Relaxed structures: F-43m ZnSe(110) on Amm2 KNbO3(100)

3 cells of ZnSe(110) on 4 of KNbO3(100), with [001] along [010]; the film is strained by +0.7% and −4.8% in the plane and +1.0% along its normal. The learned potential PET-MAD placed the film on the substrate, for up to three pairs of terminations. DFT then relaxed up to 6 Å on each side of the interface, with the rest of the substrate held and the rest of the film rigid, and the same atoms of each slab alone.

The interface (20 K, 20 Nb, 60 O, 30 Se and 30 Zn atoms), relaxed in r2SCAN+rVV10:
160
Lattice="-4.0121 4.025 0 -8.076 -8.0501 0 0 0 53.76" pbc="T T F"
K -8.002 -3.964 6.703
K -3.964 0.061 6.703
O -9.977 -1.927 6.8
O -5.939 2.098 6.8
Nb -6.093 -6.073 8.554
Nb -2.055 -2.047 8.554
O -8.043 -5.935 8.674
O -9.97 -4.002 8.678
O -5.987 -3.878 8.694
O -7.905 -1.955 8.694
O -4.005 -1.91 8.674
O -5.933 0.023 8.678
O -1.949 0.147 8.694
O -3.867 2.07 8.694
Nb -6.043 -2.014 8.966
Nb -2.005 2.011 8.966
O -10.015 -5.973 10.807
K -12.084 -4.024 10.761
K -8.054 -4.017 10.788
O -5.977 -1.948 10.807
K -8.046 0.001 10.761
K -4.016 0.008 10.788
O -10.002 -1.947 10.865
O -5.964 2.078 10.865
Nb -6.124 -6.105 12.808
O -8.005 -5.991 12.808
O -10.029 -3.961 12.808
O -6.004 -3.961 12.808
Nb -6.112 -2.08 12.808
Nb -2.086 -2.08 12.808
O -7.992 -1.966 12.808
O -3.967 -1.966 12.808
O -5.991 0.064 12.808
O -1.966 0.064 12.808
Nb -2.074 1.945 12.808
O -3.954 2.059 12.808
O -10.02 -5.976 14.791
O -5.995 -5.976 14.791
K -8.076 -4.037 14.791
K -4.051 -4.038 14.791
O -5.982 -1.951 14.791
O -1.957 -1.951 14.791
K -4.038 -0.012 14.791
K -0.013 -0.013 14.791
Nb -6.124 -6.105 16.773
O -8.005 -5.991 16.773
O -10.029 -3.961 16.773
O -6.004 -3.961 16.773
Nb -6.112 -2.08 16.773
Nb -2.086 -2.08 16.773
O -7.992 -1.966 16.773
O -3.967 -1.966 16.773
O -5.991 0.064 16.773
O -1.966 0.064 16.773
Nb -2.074 1.945 16.773
O -3.954 2.059 16.773
O -10.02 -5.976 18.756
O -5.995 -5.976 18.756
K -8.076 -4.037 18.756
K -4.051 -4.038 18.756
O -5.982 -1.951 18.756
O -1.957 -1.951 18.756
K -4.038 -0.012 18.756
K -0.013 -0.013 18.756
Nb -6.124 -6.105 20.739
O -8.005 -5.991 20.739
O -10.029 -3.961 20.739
O -6.004 -3.961 20.739
Nb -6.112 -2.08 20.739
Nb -2.086 -2.08 20.739
O -7.992 -1.966 20.739
O -3.967 -1.966 20.739
O -5.991 0.064 20.739
O -1.966 0.064 20.739
Nb -2.074 1.945 20.739
O -3.954 2.059 20.739
O -10.036 -5.981 22.721
K -4.032 -4.009 22.735
O -9.983 -1.952 22.701
O -5.969 -1.936 22.703
K -8.063 -4.023 22.755
K -4.027 -0.002 22.799
K -0.01 0.003 22.751
O -5.975 2.06 22.766
Nb -6.069 -6.04 24.546
Nb -2.037 -2.025 24.62
O -7.923 -5.956 24.705
O -5.965 -3.983 24.695
O -10.021 -3.886 24.73
O -8.017 -1.895 24.748
O -1.927 0.058 24.834
Nb -6.116 -2.049 24.893
O -3.895 -1.943 24.852
O -5.978 0.127 24.85
Nb -2.053 2.003 24.893
O -3.98 2.131 24.881
K -7.989 -7.765 26.655
O -9.78 -5.836 26.672
K -4.229 -4.016 26.677
O -6.088 -2.174 26.707
Se -9.179 -2.703 28.326
Zn -9.61 -5.091 28.556
Zn -6.79 -2.253 28.608
Se -6.356 0.079 28.893
Se -3.848 2.553 28.956
Zn -4.163 0.349 29.55
Zn -5.996 -5.88 30.484
Se -8.433 -6.033 30.563
Se -5.812 -3.436 30.571
Zn -3.436 -3.215 30.869
Zn -0.579 -0.347 30.902
Se -2.939 -0.859 31.068
Zn -9.297 -5.124 32.699
Se -9.133 -2.709 32.657
Zn -6.717 -2.555 32.701
Se -6.425 -0.15 32.835
Se -3.625 2.634 32.849
Zn -4.07 0.281 32.873
Se -8.427 -6.104 34.787
Zn -6.037 -5.81 34.787
Se -5.735 -3.42 34.787
Zn -3.345 -3.127 34.787
Se -3.043 -0.737 34.787
Zn -0.653 -0.443 34.787
Zn -9.389 -5.139 36.803
Se -9.087 -2.75 36.804
Zn -6.697 -2.456 36.803
Se -6.395 -0.066 36.804
Zn -4.005 0.228 36.803
Se -3.703 2.617 36.804
Se -8.427 -6.104 38.82
Zn -6.037 -5.81 38.82
Se -5.735 -3.42 38.82
Zn -3.345 -3.127 38.82
Se -3.043 -0.737 38.82
Zn -0.653 -0.443 38.82
Zn -9.389 -5.139 40.837
Se -9.087 -2.75 40.837
Zn -6.697 -2.456 40.837
Se -6.395 -0.066 40.837
Zn -4.005 0.228 40.837
Se -3.703 2.617 40.837
Zn -6.045 -5.801 42.821
Zn -3.353 -3.118 42.821
Zn -0.661 -0.434 42.821
Se -8.443 -6.089 42.873
Se -5.75 -3.406 42.873
Se -3.058 -0.722 42.873
Se -9.081 -2.759 44.828
Se -6.389 -0.076 44.828
Se -3.697 2.608 44.828
Zn -9.372 -5.159 44.963
Zn -6.68 -2.476 44.963
Zn -3.988 0.208 44.963
Zn -6.328 -5.518 46.386
Zn -3.636 -2.835 46.386
Zn -0.944 -0.151 46.386
Se -8.517 -6.013 47.061
Se -5.825 -3.33 47.061
Se -3.133 -0.646 47.061

The strained slab of F-43m ZnSe(110) alone (30 Se and 30 Zn atoms), relaxed in r2SCAN+rVV10:
60
Lattice="-4.0121 4.025 0 -8.076 -8.0501 0 0 0 32" pbc="T T F"
Se -9.174 -2.637 6.748
Se -6.481 0.045 6.752
Se -3.789 2.73 6.752
Zn -9.677 -4.825 7.427
Zn -6.985 -2.142 7.426
Zn -4.292 0.542 7.427
Zn -6.015 -5.808 8.849
Zn -3.324 -3.125 8.85
Zn -0.631 -0.441 8.851
Se -8.416 -6.092 8.986
Se -5.725 -3.408 8.985
Se -3.032 -0.725 8.985
Se -9.097 -2.714 10.94
Se -6.406 -0.031 10.94
Se -3.713 2.652 10.94
Zn -9.392 -5.109 10.993
Zn -6.7 -2.426 10.993
Zn -4.008 0.257 10.993
Se -8.419 -6.086 12.978
Zn -6.029 -5.792 12.977
Se -5.727 -3.402 12.978
Zn -3.337 -3.109 12.977
Se -3.035 -0.719 12.978
Zn -0.645 -0.425 12.977
Zn -9.381 -5.121 14.994
Se -9.079 -2.732 14.994
Zn -6.689 -2.438 14.994
Se -6.387 -0.048 14.994
Zn -3.997 0.246 14.994
Se -3.695 2.635 14.994
Se -8.419 -6.086 17.011
Zn -6.029 -5.792 17.011
Se -5.727 -3.402 17.011
Zn -3.337 -3.109 17.011
Se -3.035 -0.719 17.011
Zn -0.645 -0.425 17.011
Zn -9.381 -5.121 19.027
Se -9.079 -2.732 19.027
Zn -6.689 -2.438 19.027
Se -6.387 -0.048 19.027
Zn -3.997 0.246 19.027
Se -3.695 2.635 19.027
Zn -6.037 -5.783 21.011
Zn -3.345 -3.1 21.011
Zn -0.653 -0.416 21.011
Se -8.434 -6.071 21.063
Se -5.742 -3.388 21.063
Se -3.05 -0.704 21.063
Se -9.073 -2.741 23.018
Se -6.381 -0.058 23.018
Se -3.689 2.626 23.018
Zn -9.364 -5.141 23.154
Zn -6.672 -2.458 23.154
Zn -3.98 0.226 23.154
Zn -6.32 -5.5 24.577
Zn -3.628 -2.817 24.577
Zn -0.936 -0.133 24.577
Se -8.509 -5.995 25.252
Se -5.817 -3.312 25.252
Se -3.125 -0.628 25.252
